Relaxed structures from a DFT study of these cases:
- C in place of one Co atom 0.2 Å below the Al/Co-terminated CoAl(110) surface
- C in place of one Co atom 2.1 Å below the Al/Co-terminated CoAl(110) surface
- C in place of one Co atom 4.1 Å below the Al/Co-terminated CoAl(110) surface

They can include metastable forms, forms that only their symmetry keeps from distorting, and reference structures, such as a clean host or a free molecule. Many lattices were held, and may come from another functional. Learned potentials proposed many of the starting structures, and made any amorphous part.

A slab (36 Al, 1 C and 35 Co atoms), relaxed in rev-vdW-DF2 with the first 24 atoms held:
72
Lattice="8.509 0 0 -2.8363 8.0223 0 0 0 23.5" pbc="T T F"
Al 0 0 5.5
Co 6.145 0.669 5.5
Al 3.782 1.337 5.5
Co 1.418 2.006 5.5
Al -0.945 2.674 5.5
Co 5.2 3.343 5.5
Al 2.836 4.011 5.5
Co 0.473 4.68 5.5
Al -1.891 5.348 5.5
Co 4.255 6.017 5.5
Al 1.891 6.685 5.5
Co -0.473 7.354 5.5
Co 4.255 0 7.506
Al 1.891 0.669 7.506
Co -0.473 1.337 7.506
Al 5.673 2.006 7.506
Co 3.309 2.674 7.506
Al 0.945 3.343 7.506
Co -1.418 4.011 7.506
Al 4.727 4.68 7.506
Co 2.364 5.348 7.506
Al 0 6.017 7.506
Co -2.364 6.685 7.506
Al 3.782 7.354 7.506
Al -0.001 0.002 9.508
Co 6.145 0.672 9.514
Al 3.78 1.336 9.504
Co 1.413 2.006 9.51
Al -0.948 2.678 9.511
Co 5.2 3.34 9.516
Al 2.836 4.012 9.503
Co 0.473 4.679 9.516
Al -1.888 5.34 9.505
Co 4.259 6.018 9.506
Al 1.893 6.687 9.502
Co -0.473 7.353 9.511
Co 4.256 0.005 11.51
Al 1.887 0.673 11.521
Co -0.478 1.352 11.514
Al 5.675 2.005 11.534
Co 3.297 2.671 11.5
Al 0.941 3.341 11.531
Co -1.419 4.011 11.542
Al 4.726 4.679 11.519
Co 2.37 5.355 11.497
Al 0.002 6.017 11.521
Co -2.357 6.666 11.493
Al 3.783 7.359 11.52
Al 5.684 7.986 13.432
Co 6.176 0.689 13.547
Al 3.776 1.34 13.526
Co 1.386 2 13.547
Co 5.188 3.346 13.497
Al 2.825 4.011 13.513
Co 0.479 4.692 13.5
Co 4.26 6.011 13.505
Al 1.901 6.702 13.52
Co -0.477 7.347 13.502
Al -0.959 2.717 13.611
Al 6.628 5.318 13.591
Co 4.28 0.026 15.442
Co 8.092 1.173 15.448
Co 3.329 2.705 15.438
Co 2.301 5.334 15.431
Co -2.391 6.763 15.402
Al 4.698 4.714 15.595
Al -0.009 6.059 15.598
Al 1.961 0.685 15.668
Al 5.649 2.05 15.683
Al 0.945 3.372 15.685
Al 3.726 7.308 15.673
C -0.968 2.738 15.996

A slab (36 Al, 1 C and 35 Co atoms), relaxed in rev-vdW-DF2 with the first 24 atoms held:
72
Lattice="8.509 0 0 -2.8363 8.0223 0 0 0 23.5" pbc="T T F"
Al 0 0 5.5
Co 6.145 0.669 5.5
Al 3.782 1.337 5.5
Co 1.418 2.006 5.5
Al -0.945 2.674 5.5
Co 5.2 3.343 5.5
Al 2.836 4.011 5.5
Co 0.473 4.68 5.5
Al -1.891 5.348 5.5
Co 4.255 6.017 5.5
Al 1.891 6.685 5.5
Co -0.473 7.354 5.5
Co 4.255 0 7.506
Al 1.891 0.669 7.506
Co -0.473 1.337 7.506
Al 5.673 2.006 7.506
Co 3.309 2.674 7.506
Al 0.945 3.343 7.506
Co -1.418 4.011 7.506
Al 4.727 4.68 7.506
Co 2.364 5.348 7.506
Al 0 6.017 7.506
Co -2.364 6.685 7.506
Al 3.782 7.354 7.506
Co 6.148 0.666 9.507
Al 3.781 1.338 9.508
Co 1.417 2.004 9.511
Al -0.945 2.679 9.5
Co 5.198 3.348 9.51
Al 2.837 4.011 9.509
Co 0.474 4.683 9.522
Al -1.887 5.355 9.501
Co 4.257 6.015 9.511
Al 1.895 6.684 9.51
Co -0.464 7.353 9.518
Al -2.827 8.016 9.501
Al 1.909 0.675 11.528
Co -0.458 1.336 11.485
Al 5.656 2.003 11.494
Co 3.302 2.682 11.523
Al 0.957 3.346 11.517
Co -1.417 4.035 11.507
Al 4.736 4.694 11.523
Co 2.371 5.347 11.533
Al 0.018 6.01 11.548
Co -2.338 6.682 11.519
Al 3.801 7.352 11.513
Co 1.432 8.017 11.519
Al 7.431 2.654 13.391
Al 0.044 0.023 13.497
Co 6.18 0.657 13.499
Al 3.812 1.342 13.535
Co 5.199 3.369 13.487
Co 4.307 6.046 13.515
Al 1.924 6.678 13.538
Co -0.434 7.357 13.519
Co 1.453 2.073 13.565
Al 2.898 4.045 13.594
Co 0.511 4.558 13.634
Al -1.838 5.336 13.618
C 0.222 3.107 14.79
Co 4.384 0.023 15.448
Co -0.306 1.475 15.386
Co -2.27 6.843 15.44
Co 3.58 2.701 15.483
Co 2.472 5.467 15.501
Al 5.828 2.011 15.593
Al 4.85 4.777 15.602
Al 0.076 6.067 15.64
Al 2.062 0.736 15.714
Al 3.908 7.435 15.695
Al 1.508 3.449 16.277

A slab (36 Al, 1 C and 35 Co atoms), relaxed in rev-vdW-DF2 with the first 24 atoms held:
72
Lattice="8.509 0 0 -2.8363 8.0223 0 0 0 23.5" pbc="T T F"
Al 0 0 5.5
Co 6.145 0.669 5.5
Al 3.782 1.337 5.5
Co 1.418 2.006 5.5
Al -0.945 2.674 5.5
Co 5.2 3.343 5.5
Al 2.836 4.011 5.5
Co 0.473 4.68 5.5
Al -1.891 5.348 5.5
Co 4.255 6.017 5.5
Al 1.891 6.685 5.5
Co -0.473 7.354 5.5
Co 4.255 0 7.506
Al 1.891 0.669 7.506
Co -0.473 1.337 7.506
Al 5.673 2.006 7.506
Co 3.309 2.674 7.506
Al 0.945 3.343 7.506
Co -1.418 4.011 7.506
Al 4.727 4.68 7.506
Co 2.364 5.348 7.506
Al 0 6.017 7.506
Co -2.364 6.685 7.506
Al 3.782 7.354 7.506
Al -0.003 0.007 9.488
Co 6.142 0.661 9.522
Al 3.786 1.343 9.518
Co 1.419 2.01 9.515
Al 7.557 2.664 9.5
Co 5.196 3.348 9.525
Al 2.836 4.011 9.512
Co 0.464 4.667 9.501
Al -1.89 5.348 9.492
Co 4.252 6.017 9.527
Al 1.893 6.682 9.509
Co -0.458 7.365 9.497
Co -2.343 6.713 11.439
Al 1.895 0.678 11.517
Co 8.018 1.314 11.51
Al 5.658 2.009 11.534
Al 0.936 3.329 11.532
Co 7.077 3.995 11.489
Co 2.342 5.324 11.516
Al 0.021 6.019 11.493
Co 1.425 8.018 11.53
Co 3.316 2.703 11.554
Al 4.711 4.718 11.571
Al 3.78 7.313 11.575
Al -1.81 5.413 13.336
Co 6.09 0.696 13.518
Al 3.755 1.344 13.541
Co 1.393 1.975 13.512
Al 7.563 2.635 13.508
Co 0.459 4.656 13.525
Al 1.912 6.652 13.538
Co -0.495 7.357 13.501
Al 5.612 7.95 13.509
Co 5.2 3.413 13.632
Al 2.835 4.05 13.618
C 5.534 4.817 14.817
Co 7.915 1.235 15.427
Co 7.03 3.957 15.423
Co 5.958 6.473 15.426
Co 1.312 7.967 15.436
Co 3.197 2.573 15.496
Co 2.113 5.329 15.544
Al 1.771 0.593 15.647
Al 5.563 1.927 15.742
Al 0.868 3.231 15.653
Al -0.14 6.016 15.658
Al 3.641 7.278 15.667
Al 4.203 4.556 16.304

A slab (36 Al, 1 C and 35 Co atoms), relaxed in rev-vdW-DF2 with the first 24 atoms held:
72
Lattice="8.509 0 0 -2.8363 8.0223 0 0 0 23.5" pbc="T T F"
Al 0 0 5.5
Co 6.145 0.669 5.5
Al 3.782 1.337 5.5
Co 1.418 2.006 5.5
Al -0.945 2.674 5.5
Co 5.2 3.343 5.5
Al 2.836 4.011 5.5
Co 0.473 4.68 5.5
Al -1.891 5.348 5.5
Co 4.255 6.017 5.5
Al 1.891 6.685 5.5
Co -0.473 7.354 5.5
Co 4.255 0 7.506
Al 1.891 0.669 7.506
Co -0.473 1.337 7.506
Al 5.673 2.006 7.506
Co 3.309 2.674 7.506
Al 0.945 3.343 7.506
Co -1.418 4.011 7.506
Al 4.727 4.68 7.506
Co 2.364 5.348 7.506
Al 0 6.017 7.506
Co -2.364 6.685 7.506
Al 3.782 7.354 7.506
Co 6.15 0.657 9.509
Al 3.783 1.339 9.507
Co 1.418 2.006 9.514
Al 7.562 2.673 9.508
Co 5.195 3.355 9.509
Al 2.832 4.015 9.505
Co 0.458 4.675 9.505
Al -1.891 5.355 9.504
Co 4.254 6.017 9.532
Al 1.891 6.679 9.504
Co -0.458 7.359 9.505
Al -2.832 8.019 9.505
Al 1.893 0.667 11.526
Co 8.034 1.317 11.507
Al 5.672 2.006 11.468
Co 3.311 2.694 11.507
Al 0.942 3.345 11.526
Co 7.078 4.029 11.509
Co 2.339 5.341 11.504
Al 0 6.017 11.532
Co -2.34 6.693 11.504
Co 1.431 8.005 11.509
Al 4.712 4.72 11.574
Al 3.796 7.314 11.574
Co 6.121 0.734 13.448
Co 5.223 3.276 13.448
Al 3.755 1.318 13.469
Co 1.418 2.005 13.504
Al -0.919 2.693 13.469
Co 0.516 4.712 13.535
Co -0.516 7.322 13.535
Al 2.888 4.061 13.557
Al 6.545 5.353 13.558
Al 1.964 6.68 13.558
Al 5.62 7.971 13.557
Co 4.159 0.049 15.409
Co -0.461 1.447 15.404
Co 3.297 2.564 15.404
Co -1.323 3.962 15.41
Al 1.812 0.634 15.645
Al 1.023 3.377 15.645
Al 4.847 4.341 15.554
Co 2.593 5.438 15.62
Al 0 6.017 15.627
Co 5.915 6.595 15.62
Al 3.661 7.692 15.555
Al 5.672 2.005 15.69
C 4.254 6.016 16.217

A slab (36 Al, 1 C and 35 Co atoms), relaxed in rev-vdW-DF2 with the first 24 atoms held:
72
Lattice="8.509 0 0 -2.8363 8.0223 0 0 0 23.5" pbc="T T F"
Al 0 0 5.5
Co 6.145 0.669 5.5
Al 3.782 1.337 5.5
Co 1.418 2.006 5.5
Al -0.945 2.674 5.5
Co 5.2 3.343 5.5
Al 2.836 4.011 5.5
Co 0.473 4.68 5.5
Al -1.891 5.348 5.5
Co 4.255 6.017 5.5
Al 1.891 6.685 5.5
Co -0.473 7.354 5.5
Co 4.255 0 7.506
Al 1.891 0.669 7.506
Co -0.473 1.337 7.506
Al 5.673 2.006 7.506
Co 3.309 2.674 7.506
Al 0.945 3.343 7.506
Co -1.418 4.011 7.506
Al 4.727 4.68 7.506
Co 2.364 5.348 7.506
Al 0 6.017 7.506
Co -2.364 6.685 7.506
Al 3.782 7.354 7.506
Co 6.196 0.687 9.453
Al 3.793 1.303 9.549
Co 1.437 2 9.521
Al -0.93 2.675 9.508
Co 5.19 3.324 9.521
Al 2.827 4.035 9.521
Co 0.481 4.7 9.524
Al 6.605 5.329 9.507
Co 4.234 6.025 9.524
Co -0.522 7.331 9.454
Al -2.831 8.016 9.501
Al 1.867 6.756 9.581
Al 1.983 0.626 11.497
Co 8.034 1.297 11.504
Al 5.628 1.91 11.498
Co 3.289 2.731 11.505
Al 0.946 3.326 11.529
Co 7.095 3.975 11.511
Al 4.733 4.669 11.53
Al 0.021 6.03 11.511
Co -2.333 6.666 11.509
Al 3.76 7.353 11.507
Co 2.345 5.402 11.607
C 1.598 7.533 12.09
Co 6.13 0.533 13.52
Al 3.815 1.241 13.453
Co 1.456 1.93 13.477
Al 7.566 2.588 13.513
Co 5.211 3.257 13.479
Co 0.477 4.6 13.531
Al -1.866 5.283 13.523
Co 4.297 5.96 13.53
Co -0.382 7.263 13.522
Al -2.795 7.961 13.512
Al 2.857 3.948 13.562
Al 1.949 6.507 13.785
Co 8.049 1.242 15.423
Co 3.341 2.57 15.44
Co -1.388 3.934 15.433
Co -2.334 6.614 15.437
Co 1.422 8.002 15.506
Al 1.9 0.593 15.646
Al 5.709 1.938 15.642
Co 2.419 5.177 15.581
Al 0.957 3.224 15.651
Al 4.781 4.586 15.653
Al 0.029 5.935 15.71
Al 3.803 7.262 15.71

A slab (36 Al, 1 C and 35 Co atoms), relaxed in rev-vdW-DF2 with the first 24 atoms held:
72
Lattice="8.509 0 0 -2.8363 8.0223 0 0 0 23.5" pbc="T T F"
Al 0 0 5.5
Co 6.145 0.669 5.5
Al 3.782 1.337 5.5
Co 1.418 2.006 5.5
Al -0.945 2.674 5.5
Co 5.2 3.343 5.5
Al 2.836 4.011 5.5
Co 0.473 4.68 5.5
Al -1.891 5.348 5.5
Co 4.255 6.017 5.5
Al 1.891 6.685 5.5
Co -0.473 7.354 5.5
Co 4.255 0 7.506
Al 1.891 0.669 7.506
Co -0.473 1.337 7.506
Al 5.673 2.006 7.506
Co 3.309 2.674 7.506
Al 0.945 3.343 7.506
Co -1.418 4.011 7.506
Al 4.727 4.68 7.506
Co 2.364 5.348 7.506
Al 0 6.017 7.506
Co -2.364 6.685 7.506
Al 3.782 7.354 7.506
Al 0.001 0 9.508
Co 6.183 0.683 9.461
Al 3.787 1.299 9.539
Co 1.436 1.997 9.525
Al -0.933 2.681 9.509
Co 5.186 3.324 9.522
Al 2.832 4.009 9.502
Co 0.476 4.697 9.527
Al 6.604 5.342 9.51
Co 4.231 6.021 9.524
Al 1.872 6.717 9.539
Co -0.505 7.34 9.485
Al 1.93 0.639 11.526
Co 8.035 1.331 11.519
Al 5.664 2.009 11.496
Co 3.293 2.693 11.515
Al 0.933 3.338 11.526
Co 7.085 4.013 11.516
Al 4.726 4.68 11.538
Co 2.362 5.32 11.516
Al 0.01 6.061 11.525
Co -2.359 6.687 11.522
Al 3.776 7.343 11.498
C 4.88 0.222 12.214
Co 6.146 0.673 13.55
Co 1.416 1.986 13.494
Al -0.942 2.683 13.533
Co 5.186 3.321 13.52
Al 2.822 4.005 13.548
Co 0.459 4.698 13.494
Al 6.591 5.334 13.542
Co 4.23 6.019 13.523
Al 5.662 8.014 13.544
Al 3.728 1.326 13.552
Al 1.845 6.66 13.55
Co -0.533 7.326 13.567
Co 8.01 1.334 15.458
Co 3.283 2.662 15.468
Co 7.064 3.997 15.454
Co 2.344 5.343 15.468
Co 6.093 6.665 15.475
Co 1.383 8.009 15.478
Al 0.924 3.343 15.638
Al 1.861 0.655 15.675
Al 5.645 1.997 15.698
Al 4.701 4.662 15.669
Al -0.033 6 15.684
Al 3.75 7.35 15.697
